Relaxed point defects in Mo3Si4 (I4/mmm)

Each is one defect in a periodic cell, named by the atoms that it adds and removes. Nearby atoms may have rearranged, and its site needn't be the most stable one. Unless it was free, the lattice is the bulk crystal's, which may come from another functional.

Bi in place of one Mo atom (BiMo26Si36), relaxed in PBEsol:
63
Lattice="9.5094 0 0 -4.7547 -4.7547 9.4484 0 -19.0188 18.8969" pbc="T T T"
Mo 0 0 0.001
Mo 3.199 -3.199 5.542
Mo 6.311 -3.199 5.542
Mo 0 -3.23 5.577
Si -1.599 -4.755 6.804
Si 1.599 -4.755 6.804
Si 4.755 -4.755 6.789
Si 0 -6.33 8.136
Si 3.201 -6.309 8.17
Si 6.309 -6.309 8.17
Mo 1.584 -7.926 9.422
Mo 7.926 -7.926 9.422
Mo 4.755 -7.925 9.455
Si 3.178 -9.509 10.744
Si 6.332 -9.509 10.744
Si -3.157 -6.352 10.748
Si 3.157 -6.352 10.748
Si 0 -6.332 10.744
Si 0 -9.509 10.767
Si 1.594 -11.103 12.109
Si 4.755 -11.096 12.124
Si 7.916 -11.103 12.109
Si -1.594 -7.916 12.109
Si 1.594 -7.916 12.109
Si 4.755 -7.923 12.124
Mo 0 -12.666 13.329
Mo 3.139 -12.648 13.29
Mo 6.37 -12.648 13.29
Mo -3.156 -9.509 13.329
Mo 0 -9.509 13.323
Mo 3.156 -9.509 13.329
Mo 1.525 -14.264 15.025
Bi 4.755 -14.264 14.95
Mo 7.985 -14.264 15.025
Mo -1.556 -11.065 14.99
Mo 1.556 -11.065 14.99
Mo 4.755 -11.034 15.025
Si 3.032 -15.986 16.279
Si 6.477 -15.986 16.279
Si 0 -15.864 16.252
Si 0 -12.665 16.252
Si -3.032 -12.542 16.279
Si 3.032 -12.542 16.279
Si 1.554 -17.465 17.618
Si 7.955 -17.465 17.618
Si 4.755 -17.443 17.584
Si -1.576 -14.264 17.584
Si 1.576 -14.264 17.584
Si 4.755 -14.264 17.72
Mo 3.17 -19.019 18.903
Mo 6.339 -19.019 18.903
Mo 0 -15.849 18.903
Mo 3.171 -15.848 18.87
Mo 6.339 -15.848 18.87
Si -1.598 -17.421 20.197
Si 1.598 -17.421 20.197
Si 4.755 -17.442 20.192
Si 0 -19.019 21.479
Si 3.169 -19.019 21.572
Si 6.341 -19.019 21.572
Mo -1.616 -20.634 22.738
Mo 1.616 -20.634 22.738
Mo 4.755 -20.617 22.778

Bi in place of one Si atom (BiMo27Si35), relaxed in PBEsol:
63
Lattice="9.5094 0 0 -4.7547 -4.7547 9.4484 0 -19.0188 18.8969" pbc="T T T"
Mo 0 -3.181 5.567
Mo 3.179 -3.179 5.575
Mo 6.331 -3.179 5.575
Si -1.585 -4.755 6.784
Si 1.585 -4.755 6.784
Si 4.755 -4.755 6.795
Si 0 -6.338 8.138
Si 3.168 -6.341 8.142
Si 6.341 -6.341 8.142
Mo 1.571 -7.939 9.429
Mo 7.939 -7.939 9.429
Mo 4.755 -4.755 9.397
Mo 4.755 -7.928 9.453
Si 0 -9.509 10.739
Si 3.168 -9.509 10.749
Si 6.341 -9.509 10.749
Si -3.079 -6.43 10.711
Si 3.079 -6.43 10.711
Si 0 -6.341 10.749
Si 1.557 -11.066 12.116
Si 4.755 -11.075 12.134
Si 7.952 -11.066 12.116
Si -1.557 -7.952 12.116
Si 1.557 -7.952 12.116
Si 4.755 -7.944 12.134
Mo 0 -12.666 13.339
Mo -3.157 -9.509 13.339
Mo 3.157 -9.509 13.339
Mo 3.092 -12.602 13.377
Mo 6.417 -12.602 13.377
Mo 0 -9.509 13.352
Mo 1.574 -14.264 15.015
Mo 4.755 -14.264 15.035
Mo 7.936 -14.264 15.015
Mo -1.576 -11.085 15.024
Mo 1.576 -11.085 15.024
Mo 4.755 -11.083 15.015
Si 0 -15.849 16.233
Si 3.17 -15.849 16.222
Si 6.339 -15.849 16.222
Si -3.17 -12.679 16.222
Si 0 -12.679 16.233
Si 3.17 -12.679 16.222
Si 1.586 -17.433 17.59
Si 4.755 -17.436 17.587
Si 7.923 -17.433 17.59
Si -1.583 -14.264 17.587
Si 1.583 -14.264 17.587
Si 4.755 -14.264 17.57
Mo 3.174 -19.019 18.902
Mo 6.336 -19.019 18.902
Mo 0 -15.845 18.902
Mo 3.184 -15.835 18.878
Mo 6.326 -15.835 18.878
Si 4.755 -17.432 20.197
Si -1.676 -17.343 20.159
Si 1.676 -17.343 20.159
Bi 0 -19.019 21.56
Si 3.189 -19.019 21.582
Si 6.32 -19.019 21.582
Mo -1.662 -20.681 22.825
Mo 1.662 -20.681 22.825
Mo 4.755 -20.617 22.788
